Relaxed structures from a DFT study of these cases:
- N on O's site with added H near the interface of amorphous HfO2 on amorphous InGaZn4O7
- N on O's site near the interface of amorphous HfO2 on amorphous InGaZn4O7

They can include metastable forms and reference structures, such as a clean host or a free molecule. Learned potentials proposed many of the starting structures, and made any amorphous part.

A periodic cell (Ga11HHf40In11NO156Zn44, charge +1, net moment 1 μB), relaxed in r2SCAN:
264
Lattice="11 0 0 0 11 0 0 0 26.5684" pbc="T T T"
O 4.395 8.606 0.118
O 10.945 7.115 0.556
O 2.953 6.463 0.656
In 1.486 2.515 0.849
O 6.77 8.967 0.918
O 9.714 9.494 0.887
Zn 7.339 7.109 1.121
Zn 0.142 10.793 1.058
O 6.177 5.548 1.313
Zn 5.896 1.797 1.439
Zn 2.869 8.367 1.438
O 1.879 9.976 1.394
O 1.286 4.475 1.477
O 5.178 10.978 1.518
In 7.984 10.513 1.589
O 10.862 1.575 2.025
Zn 4.427 6.008 1.971
Zn 3.328 0.057 2.137
Zn 10.164 7.925 2.186
O 7.799 1.447 2.303
O 2.632 1.855 2.476
Zn 5.539 9.145 2.514
O 5.395 3.25 2.582
O 8.902 4.127 2.677
Zn 6.928 4.366 2.696
Ga 9.3 2.362 2.772
O 8.422 7.257 2.79
O 4.235 7.803 2.862
Zn 1.47 5.177 3.223
O 3.451 5.423 3.613
O 7.049 9.959 3.583
Zn 0.986 1.843 3.715
In 3.735 3.215 3.743
O 0.115 6.511 3.652
O 10.266 9.177 3.91
O 3.994 10.575 3.993
In 9.047 5.71 4.124
Zn 5.789 0.243 4.378
O 1.72 3.526 4.442
O 9.959 1.878 4.514
Zn 8.211 8.69 4.455
O 7.093 4.883 4.623
Ga 3.628 7.054 4.593
O 2.196 8.356 4.57
Zn 10.145 10.943 4.716
Ga 0.408 7.958 4.768
O 5.031 2.062 5.035
O 1.281 0.302 5.087
Ga 2.747 10.034 5.164
Zn 6.37 3.364 5.471
O 8.278 7.2 5.677
O 5.056 7.388 5.703
Zn 1.052 4.691 5.919
O 10.054 4.962 5.865
Zn 9.568 3.069 6.101
Zn 6.531 6.146 6.09
O 8.903 10.394 6.104
O 2.382 6.094 6.273
O 6.015 10.851 6.383
Ga 1.193 1.354 6.638
O 0.097 7.939 6.575
O 7.773 2.425 6.734
Zn 5.378 8.988 6.735
Zn 4.683 1.308 6.772
Ga 7.699 0.507 6.93
O 0.465 2.995 6.927
O 5.362 4.508 6.883
O 3.308 9.501 6.88
In 9.476 6.574 7.325
O 2.861 1.14 7.404
Zn 10.203 9.566 7.364
Zn 3.715 5.295 7.47
Zn 1.998 7.662 7.544
O 0.124 0.291 7.706
O 7.643 5.522 7.98
O 6.364 8.347 8.344
In 6.604 3.648 8.41
O 5.242 2.022 8.513
Ga 2.675 10.464 8.461
O 7.721 0.274 8.744
Zn 0.653 3.892 8.714
O 10.705 5.582 8.734
O 3.514 6.903 8.842
O 9.422 8.393 8.759
O 1.487 9.082 8.845
O 2.617 4.148 8.882
Zn 3.327 2.359 9.207
Ga 0.249 0.931 9.436
Zn 4.648 8.369 9.434
Zn 5.776 0.528 9.597
In 6.738 6.463 9.6
O 4.212 10.261 9.59
O 2.05 0.779 9.835
O 10.672 2.602 9.8
In 7.732 9.343 9.795
O 5.354 4.896 10.049
In 10.972 8.946 10.311
Zn 8.283 1.353 10.43
O 7.372 3.113 10.416
In 3.298 5.522 10.436
O 10.123 10.885 10.394
Ga 10.287 5.926 10.463
O 8.433 6.13 10.877
O 6.056 8.002 10.854
O 4.063 2.101 11.058
O 0.543 7.112 11.095
O 6.925 10.974 11.085
Zn 5.563 3.354 11.349
O 8.955 8.875 11.511
In 3.345 10.991 11.519
Zn 8.413 4.275 11.629
O 10.412 4.554 11.715
Zn 10.754 2.632 11.754
O 1.609 9.785 11.926
O 2.284 4.611 12.052
O 3.733 6.877 12.129
Zn 2.078 7.943 12.185
Zn 9.428 10.632 12.245
O 9.095 1.597 12.321
Zn 2.692 2.68 12.368
Zn 8.305 7.388 12.54
Ga 5.187 7.961 12.564
O 4.735 9.758 12.598
Zn 6.398 10.82 12.942
O 0.98 1.827 12.973
Zn 0.548 5.447 13.062
O 5.147 3.94 13.198
O 6.554 7.034 13.426
O 3.6 0.933 13.489
O 8.174 4.11 13.555
Zn 3.449 5.154 13.602
Zn 1.12 10.871 13.673
O 1.418 7.091 13.793
N 6.54 1.561 13.908
Ga 8.316 2.284 13.909
O 9.56 6.659 13.863
O 10.247 9.945 13.882
Zn 6.464 5.086 13.962
Zn 10.781 8.08 14.334
O 7.194 9.604 14.304
O 2.862 3.261 14.358
O 10.889 4.26 14.624
Zn 4.076 10.258 14.576
Hf 4.662 2.28 14.713
O 4.536 8.225 14.748
O 2.19 9.707 14.886
Hf 1.07 2.677 14.982
O 9.354 1.517 15.254
Hf 9.248 5.26 15.323
Hf 8.853 10.267 15.334
Hf 2.604 7.717 15.44
O 3.117 5.759 15.455
Hf 6.513 7.863 15.549
O 0.995 0.83 15.603
H 6.906 0.885 15.568
O 7.234 5.891 15.607
O 4.754 0.698 16.031
O 5.034 3.765 16.078
O 8.504 8.332 16.094
O 8.18 3.743 16.226
O 0.654 7.966 16.169
O 7.373 0.552 16.365
O 10.231 10 16.698
O 1.814 3.298 16.797
Hf 1.325 10.27 16.881
O 5.379 6.59 17.03
O 9.802 6.002 17.1
O 5.893 9.12 17.053
Hf 3.353 4.641 17.151
O 2.917 8.793 17.198
Hf 8.764 2.116 17.305
Hf 6.586 4.74 17.383
Hf 10.137 7.982 17.509
Hf 5.759 0.073 17.729
O 1.983 0.689 18.093
O 10.222 3.496 18.07
Hf 4.46 7.913 18.216
O 10.215 1.022 18.287
O 2.962 6.258 18.334
O 7.242 2.924 18.352
Hf 0.924 2.289 18.514
O 4.876 4.301 18.521
O 7.681 5.841 18.732
O 0.371 9.355 18.68
O 7.574 0.371 18.789
O 8.752 8.671 18.902
O 4.687 9.891 19.006
O 5.097 1.497 19.217
O 2.306 3.827 19.197
Hf 9.562 5.131 19.19
O 0.21 6.765 19.239
Hf 9.385 10.595 19.552
O 5.623 7.433 19.848
Hf 4.175 3.268 20.108
Hf 1.803 5.678 20.099
Hf 7.2 2.026 20.309
Hf 7.658 7.698 20.294
O 8.636 3.662 20.394
Hf 1.1 8.833 20.437
O 0.628 2.015 20.516
O 2.73 7.572 20.642
O 2.395 10.356 20.621
Hf 4.354 10.995 20.607
O 10.935 4.671 20.744
O 8.969 1.141 20.782
O 8.967 6.408 20.94
O 5.893 3.429 21.111
O 10.866 10.377 21.059
O 3.347 1.701 21.205
O 3.538 4.98 21.208
O 8.349 9.531 21.256
O 6.209 0.498 21.377
Hf 9.998 2.752 21.572
Hf 4.691 7.389 21.696
Hf 1.575 0.777 21.88
O 4.709 9.461 21.919
O 10.956 7.977 22.046
O 6.714 7.992 22.162
O 1.389 5.92 22.322
Hf 10.192 5.903 22.491
O 5.745 5.889 22.634
O 7.847 2.537 22.652
Hf 6.62 10.037 22.71
O 1.697 3.189 22.924
Hf 9.916 9.869 22.873
O 10.813 1.159 22.955
Hf 6.534 4.074 22.984
O 1.565 9.718 23.022
O 10.284 3.946 23.209
Hf 2.905 4.63 23.152
O 3.567 7.302 23.375
O 8.266 5.489 23.451
Hf 1.534 7.693 23.471
O 8.299 10.895 23.545
O 4.607 3.481 23.624
O 2.37 0.967 23.805
O 8.846 8.268 23.775
Hf 7.108 7.085 24.108
O 5.73 0.606 24.208
Hf 0.508 2.464 24.512
O 10.945 6.727 24.476
O 6.082 8.903 24.501
Hf 7.747 1.501 24.654
O 2.434 5.675 24.846
O 10.756 9.702 24.78
Hf 4.066 1.878 24.858
Zn 9.124 4.146 24.912
O 7.171 3.571 24.97
Hf 1.837 10.421 25.044
O 9.53 2.099 25.123
O 5.597 6.108 25.248
O 2.13 8.398 25.292
Hf 3.903 7.142 25.477
O 2.389 2.928 25.565
O 10.971 4.114 25.74
Hf 9.844 8.106 25.659
O 3.674 0.027 25.773
O 8.18 7.011 25.916
O 0.812 0.897 26.058
Hf 5.564 10.175 26.066
O 7.292 0.376 26.305
Zn 5.906 4.397 26.275
O 5.105 2.601 26.383
Hf 1.085 5.643 26.414

A periodic cell (Ga11HHf40In11NO156Zn44, charge +1, net moment 1 μB), relaxed in r2SCAN:
264
Lattice="11 0 0 0 11 0 0 0 26.5684" pbc="T T T"
O 4.391 8.611 0.123
O 2.954 6.465 0.647
O 10.947 7.119 0.558
In 1.484 2.518 0.851
O 6.769 8.97 0.915
O 9.712 9.498 0.883
Zn 7.337 7.112 1.12
Zn 0.146 10.793 1.055
O 6.172 5.554 1.318
Zn 5.894 1.798 1.442
Zn 2.858 8.366 1.431
O 1.867 9.972 1.431
O 1.292 4.48 1.476
O 5.173 10.979 1.529
In 7.982 10.514 1.589
O 10.859 1.577 2.022
Zn 4.418 6.008 1.968
Zn 3.323 0.054 2.146
Zn 10.162 7.927 2.186
O 7.793 1.446 2.311
O 2.626 1.855 2.479
Zn 5.536 9.14 2.508
O 5.389 3.254 2.583
O 8.898 4.125 2.674
Zn 6.924 4.366 2.694
Ga 9.297 2.361 2.77
O 8.418 7.257 2.79
O 4.229 7.804 2.861
Zn 1.461 5.175 3.225
O 3.442 5.425 3.614
O 7.043 9.954 3.582
Zn 0.981 1.838 3.717
In 3.727 3.218 3.741
O 0.106 6.505 3.659
O 10.259 9.169 3.912
O 3.982 10.572 4.003
In 9.041 5.707 4.121
Zn 5.781 0.234 4.375
O 1.712 3.524 4.443
O 9.952 1.871 4.512
Zn 8.204 8.685 4.456
O 7.088 4.878 4.621
Ga 3.624 7.058 4.585
O 2.183 8.346 4.578
Zn 10.136 10.934 4.715
Ga 0.396 7.95 4.776
O 5.022 2.058 5.025
O 1.265 0.292 5.089
Ga 2.733 10.026 5.166
Zn 6.361 3.359 5.465
O 8.267 7.195 5.679
O 5.045 7.386 5.705
Zn 1.039 4.68 5.922
O 10.041 4.952 5.864
Zn 9.553 3.06 6.097
Zn 6.519 6.142 6.081
O 8.89 10.382 6.099
O 2.361 6.083 6.287
O 6 10.844 6.384
Ga 1.17 1.336 6.641
O 0.072 7.933 6.583
O 7.761 2.416 6.728
Zn 5.362 8.983 6.744
Zn 4.655 1.3 6.752
Ga 7.687 0.497 6.925
O 0.447 2.979 6.926
O 5.353 4.511 6.874
O 3.294 9.493 6.881
In 9.465 6.557 7.323
O 2.841 1.129 7.405
Zn 10.165 9.55 7.377
Zn 3.703 5.287 7.472
Zn 1.979 7.642 7.552
O 0.103 0.271 7.713
O 7.638 5.515 7.975
In 6.59 3.645 8.401
O 6.348 8.348 8.357
O 5.221 2.026 8.483
Ga 2.655 10.449 8.457
O 7.726 0.257 8.737
Zn 0.649 3.866 8.712
O 10.718 5.571 8.717
O 9.405 8.386 8.801
O 1.475 9.063 8.848
O 2.607 4.139 8.884
O 3.502 6.892 8.853
Zn 3.311 2.35 9.202
Ga 0.223 0.914 9.441
Zn 5.75 0.522 9.537
Zn 4.63 8.36 9.453
In 6.723 6.463 9.583
O 4.189 10.251 9.586
O 2.026 0.764 9.833
O 10.654 2.586 9.804
In 7.708 9.343 9.833
O 5.35 4.891 10.035
In 10.97 8.94 10.32
Zn 8.262 1.345 10.431
O 7.353 3.102 10.401
In 3.3 5.507 10.444
Ga 10.299 5.896 10.445
O 10.104 10.86 10.409
O 8.436 6.09 10.843
O 6.048 7.985 10.865
O 6.861 0.01 11.045
O 4.052 2.099 11.045
O 0.501 7.112 11.119
Zn 5.549 3.355 11.348
In 3.311 10.982 11.509
Zn 8.424 4.219 11.61
O 8.857 8.898 11.608
O 10.416 4.54 11.708
Zn 10.758 2.617 11.762
O 1.589 9.765 11.918
O 2.276 4.602 12.055
O 3.737 6.878 12.13
Zn 2.077 7.929 12.188
O 9.076 1.612 12.32
Zn 9.482 10.663 12.284
Zn 2.703 2.668 12.386
Zn 8.368 7.239 12.489
Ga 5.188 7.961 12.588
O 4.728 9.762 12.596
Zn 6.222 0.064 12.844
O 0.984 1.798 12.969
Zn 0.543 5.44 13.07
O 5.124 3.98 13.184
H 7.693 9.228 13.307
O 3.638 0.932 13.461
O 8.185 4.119 13.541
O 6.603 7.081 13.453
Zn 3.44 5.13 13.61
Zn 1.108 10.841 13.692
O 1.416 7.085 13.793
N 6.529 1.664 13.898
Zn 6.474 5.081 13.936
O 9.582 6.633 13.875
O 10.257 9.954 13.91
Ga 8.32 2.288 13.951
O 7.308 9.759 14.025
Zn 10.77 8.088 14.348
O 2.852 3.231 14.37
O 10.902 4.253 14.619
Zn 4.071 10.257 14.581
Hf 4.669 2.273 14.749
O 4.567 8.202 14.73
O 2.207 9.671 14.869
Hf 1.046 2.639 14.984
O 9.463 1.57 15.236
Hf 9.25 5.214 15.317
Hf 2.596 7.694 15.437
Hf 8.871 10.33 15.439
O 3.13 5.745 15.457
O 1.05 0.791 15.605
O 7.218 5.831 15.611
Hf 6.466 7.753 15.615
O 4.745 0.673 16.018
O 8.438 8.379 16.029
O 5.018 3.76 16.096
O 8.167 3.699 16.21
O 0.667 7.902 16.175
O 7.531 0.473 16.443
O 10.297 9.96 16.701
O 1.793 3.282 16.793
Hf 1.37 10.255 16.907
O 5.399 6.61 17.038
O 5.898 9.125 17.016
O 9.757 6.004 17.075
Hf 3.331 4.625 17.157
O 2.938 8.796 17.183
Hf 8.72 2.053 17.281
Hf 6.591 4.694 17.398
Hf 10.166 7.953 17.528
Hf 5.856 0.085 17.656
O 1.97 0.69 18.114
O 10.22 3.491 18.076
Hf 4.466 7.946 18.229
O 10.193 1.004 18.292
O 2.962 6.267 18.317
O 7.242 2.915 18.361
Hf 0.903 2.294 18.515
O 4.87 4.318 18.518
O 7.674 5.821 18.726
O 0.433 9.297 18.688
O 7.553 0.38 18.918
O 8.763 8.677 18.893
O 4.741 9.91 18.975
O 5.107 1.516 19.203
O 2.304 3.834 19.18
Hf 9.558 5.111 19.178
O 0.173 6.702 19.176
Hf 9.363 10.609 19.586
O 5.631 7.434 19.847
Hf 4.186 3.267 20.099
Hf 1.799 5.683 20.081
Hf 7.209 2.028 20.341
Hf 7.664 7.707 20.295
O 8.639 3.66 20.415
O 0.633 2.029 20.52
Hf 1.134 8.878 20.474
Hf 4.381 0.018 20.568
O 2.737 7.578 20.617
O 2.418 10.389 20.616
O 8.983 1.146 20.838
O 10.934 4.678 20.754
O 8.964 6.413 20.938
O 5.89 3.447 21.116
O 10.874 10.399 21.066
O 3.359 1.716 21.2
O 3.523 4.98 21.201
O 8.352 9.533 21.264
O 6.193 0.526 21.415
Hf 10.013 2.763 21.583
Hf 4.692 7.399 21.693
Hf 1.594 0.804 21.884
O 4.718 9.467 21.888
O 10.956 7.985 22.048
O 6.716 7.998 22.165
O 1.388 5.932 22.317
Hf 10.189 5.909 22.483
O 5.732 5.9 22.64
O 7.827 2.543 22.672
Hf 6.602 10.045 22.722
O 1.687 3.183 22.919
Hf 9.908 9.886 22.874
O 10.827 1.162 22.971
Hf 6.524 4.085 22.991
O 1.587 9.715 23.004
Hf 2.894 4.63 23.14
O 10.281 3.956 23.223
O 8.259 5.497 23.448
O 3.563 7.327 23.371
Hf 1.527 7.694 23.479
O 4.598 3.489 23.631
O 8.29 10.902 23.553
O 2.394 0.969 23.801
O 8.841 8.281 23.784
Hf 7.107 7.092 24.108
O 5.72 0.605 24.226
Hf 0.499 2.474 24.522
O 10.938 6.727 24.481
O 6.062 8.906 24.503
Hf 7.741 1.512 24.659
O 2.429 5.689 24.832
O 10.768 9.699 24.768
Hf 4.065 1.885 24.866
Zn 9.117 4.16 24.919
O 7.168 3.583 24.981
Hf 1.84 10.428 25.028
O 9.524 2.104 25.132
O 5.597 6.114 25.251
O 2.128 8.408 25.297
Hf 3.905 7.154 25.469
O 2.381 2.937 25.565
Hf 9.842 8.11 25.659
O 3.664 0.035 25.79
O 10.962 4.121 25.75
O 8.182 7.012 25.917
O 0.814 0.897 26.054
Hf 5.557 10.184 26.072
O 7.283 0.385 26.314
Zn 5.902 4.405 26.281
O 5.1 2.609 26.392
Hf 1.086 5.648 26.411

A periodic cell (Ga11HHf40In11NO156Zn44, charge +1, net moment 1 μB), relaxed in r2SCAN:
264
Lattice="11 0 0 0 11 0 0 0 26.5684" pbc="T T T"
O 4.387 8.604 0.123
O 10.942 7.113 0.549
O 2.947 6.464 0.654
In 1.49 2.507 0.847
O 6.768 8.969 0.914
O 9.715 9.496 0.873
Zn 7.337 7.11 1.116
Zn 0.154 10.784 1.057
O 6.175 5.549 1.318
Zn 5.897 1.792 1.435
Zn 2.861 8.362 1.44
O 1.287 4.469 1.473
O 1.865 9.963 1.468
O 5.17 10.976 1.526
In 7.986 10.513 1.58
O 10.867 1.572 2.02
Zn 4.423 6.011 1.966
Zn 3.326 0.05 2.157
Zn 10.169 7.927 2.178
O 7.803 1.443 2.304
O 2.634 1.854 2.478
Zn 5.539 9.143 2.51
O 5.406 3.241 2.59
O 8.907 4.125 2.669
Zn 6.933 4.365 2.692
Ga 9.305 2.36 2.765
O 8.426 7.255 2.783
O 4.239 7.801 2.864
Zn 1.472 5.171 3.219
O 3.452 5.421 3.611
O 0.119 6.508 3.649
O 7.052 9.956 3.579
Zn 0.989 1.839 3.716
In 3.739 3.213 3.742
O 10.264 9.172 3.908
O 3.998 10.573 4.011
In 9.055 5.705 4.116
Zn 5.796 0.238 4.379
O 1.724 3.523 4.444
Zn 8.211 8.677 4.436
O 9.963 1.876 4.507
O 7.102 4.879 4.62
Ga 3.632 7.053 4.588
O 2.197 8.35 4.576
Zn 10.145 10.94 4.707
Ga 0.409 7.955 4.766
O 5.034 2.057 5.035
O 1.279 0.297 5.093
Ga 2.745 10.029 5.17
Zn 6.373 3.36 5.461
O 8.281 7.197 5.67
O 5.056 7.382 5.708
Zn 1.055 4.683 5.92
O 10.058 4.957 5.86
Zn 9.57 3.064 6.094
Zn 6.536 6.143 6.084
O 8.912 10.404 6.107
O 2.38 6.088 6.277
O 6.02 10.844 6.386
Ga 1.193 1.345 6.645
O 0.098 7.939 6.575
O 7.777 2.423 6.732
Zn 5.38 8.984 6.735
Zn 4.685 1.3 6.77
Ga 7.701 0.506 6.933
O 0.461 2.985 6.929
O 5.37 4.505 6.874
O 3.301 9.49 6.888
In 9.478 6.567 7.316
O 2.865 1.132 7.408
Zn 10.198 9.564 7.358
Zn 3.724 5.294 7.459
Zn 2.002 7.66 7.543
O 0.142 0.273 7.725
O 7.648 5.522 7.979
O 6.365 8.341 8.347
In 6.614 3.645 8.4
O 5.252 2.019 8.506
Ga 2.673 10.455 8.468
O 7.728 0.271 8.748
Zn 0.656 3.883 8.714
O 10.699 5.57 8.729
O 3.52 6.896 8.841
O 9.416 8.387 8.755
O 2.621 4.14 8.871
O 1.497 9.064 8.868
Zn 3.335 2.353 9.194
Zn 4.648 8.366 9.434
Ga 0.257 0.92 9.454
Zn 5.787 0.529 9.595
In 6.74 6.458 9.601
O 4.221 10.259 9.585
O 2.061 0.775 9.842
O 10.701 2.595 9.824
In 7.725 9.338 9.797
O 5.359 4.889 10.03
In 10.949 8.93 10.301
Zn 8.295 1.347 10.438
O 7.389 3.109 10.406
In 3.304 5.505 10.422
O 10.126 10.877 10.409
Ga 10.27 5.912 10.454
O 8.425 6.116 10.889
O 6.055 7.998 10.859
O 4.079 2.102 11.046
O 0.53 7.099 11.097
O 6.93 10.968 11.092
Zn 5.587 3.353 11.333
In 3.366 0.006 11.514
O 8.948 8.857 11.51
Zn 8.424 4.255 11.642
O 10.421 4.555 11.721
Zn 10.779 2.633 11.78
O 1.621 9.798 11.913
O 2.29 4.614 12.05
O 3.729 6.873 12.12
Zn 2.092 7.955 12.137
O 9.115 1.605 12.318
Zn 9.398 10.619 12.259
Zn 2.734 2.685 12.37
Zn 8.28 7.385 12.556
Ga 5.178 7.966 12.564
O 4.719 9.762 12.594
O 1.004 1.834 13.028
Zn 0.559 5.532 13.009
Zn 6.394 10.795 12.954
O 5.177 3.953 13.162
O 6.513 6.992 13.427
O 3.617 0.963 13.495
O 8.218 4.09 13.574
Zn 3.512 5.192 13.568
Zn 1.08 10.838 13.587
O 1.389 7.184 13.764
N 6.564 1.536 13.876
Ga 8.317 2.253 13.916
O 9.538 6.673 13.887
O 10.198 10.002 13.913
Zn 6.492 5.049 13.975
O 2.957 3.312 14.339
Zn 10.725 8.137 14.346
O 7.163 9.504 14.253
O 10.978 4.343 14.613
Zn 4.049 10.285 14.596
Hf 4.745 2.272 14.722
O 4.482 8.252 14.727
O 2.118 9.826 14.946
Hf 1.177 2.838 14.956
O 9.372 1.492 15.251
Hf 9.251 5.24 15.326
O 3.098 5.794 15.43
Hf 2.562 7.738 15.412
Hf 8.688 10.243 15.399
H 10.749 1.002 15.487
Hf 6.477 7.822 15.529
O 7.249 5.871 15.614
O 0.75 0.965 15.669
O 4.721 0.712 16.032
O 5.079 3.792 16.059
O 8.434 8.312 16.146
O 8.195 3.707 16.231
O 0.631 7.924 16.166
O 7.476 0.481 16.463
O 10.231 9.971 16.645
O 1.877 3.328 16.787
Hf 1.292 10.233 16.929
O 5.349 6.578 17.006
O 5.864 9.121 16.999
O 9.787 5.992 17.092
Hf 3.397 4.702 17.15
O 2.887 8.795 17.19
Hf 8.677 2.032 17.313
Hf 6.609 4.728 17.393
Hf 10.106 7.976 17.504
Hf 5.818 0.093 17.659
O 1.965 0.709 18.025
O 10.24 3.494 18.084
Hf 4.467 7.946 18.193
O 10.185 1.006 18.287
O 2.965 6.282 18.345
O 7.24 2.949 18.386
Hf 0.91 2.315 18.498
O 4.89 4.318 18.516
O 7.687 5.861 18.737
O 0.386 9.328 18.66
O 7.55 0.418 18.912
O 8.751 8.69 18.919
O 4.732 9.902 18.973
O 5.085 1.512 19.196
O 2.307 3.834 19.189
Hf 9.569 5.12 19.19
O 0.19 6.748 19.232
Hf 9.351 10.618 19.587
O 5.608 7.431 19.832
Hf 4.177 3.258 20.09
Hf 1.797 5.678 20.101
Hf 7.649 7.688 20.288
Hf 7.207 2.038 20.364
O 8.647 3.668 20.423
Hf 1.096 8.838 20.44
O 0.643 2.006 20.493
Hf 4.363 0.001 20.565
O 2.394 10.365 20.575
O 10.944 4.666 20.746
O 2.706 7.572 20.664
O 8.986 1.151 20.845
O 8.963 6.411 20.949
O 5.874 3.448 21.119
O 10.864 10.377 21.055
O 3.347 1.7 21.193
O 3.523 4.979 21.209
O 8.332 9.538 21.272
O 6.18 0.518 21.405
Hf 10.039 2.763 21.567
Hf 4.678 7.387 21.685
Hf 1.589 0.771 21.87
O 4.702 9.46 21.887
O 10.949 7.984 22.049
O 6.702 7.991 22.155
O 1.375 5.919 22.328
Hf 10.179 5.908 22.5
O 5.73 5.896 22.637
O 7.795 2.53 22.665
Hf 6.594 10.037 22.71
O 1.673 3.184 22.91
Hf 9.888 9.876 22.861
O 10.826 1.156 22.952
Hf 6.511 4.081 22.998
O 1.601 9.717 22.992
Hf 2.886 4.624 23.145
O 10.269 3.948 23.214
O 3.563 7.31 23.374
O 8.251 5.488 23.458
Hf 1.531 7.697 23.463
O 4.589 3.483 23.634
O 8.277 10.89 23.556
O 2.387 0.97 23.791
O 8.837 8.264 23.771
Hf 7.096 7.088 24.103
O 5.71 0.603 24.226
Hf 0.495 2.464 24.513
O 10.938 6.725 24.473
O 6.06 8.903 24.499
Hf 7.732 1.505 24.652
O 10.765 9.69 24.749
O 2.429 5.676 24.842
Hf 4.06 1.877 24.864
Zn 9.11 4.148 24.918
O 7.161 3.574 24.985
Hf 1.836 10.424 25.011
O 9.52 2.093 25.117
O 5.591 6.108 25.25
O 2.126 8.405 25.286
Hf 3.897 7.146 25.472
O 2.371 2.93 25.557
Hf 9.841 8.105 25.649
O 10.955 4.114 25.741
O 3.655 0.026 25.787
O 8.176 7.016 25.912
O 0.812 0.885 26.05
Hf 5.55 10.177 26.07
O 7.272 0.386 26.312
Zn 5.895 4.4 26.283
O 5.086 2.607 26.395
Hf 1.08 5.638 26.41
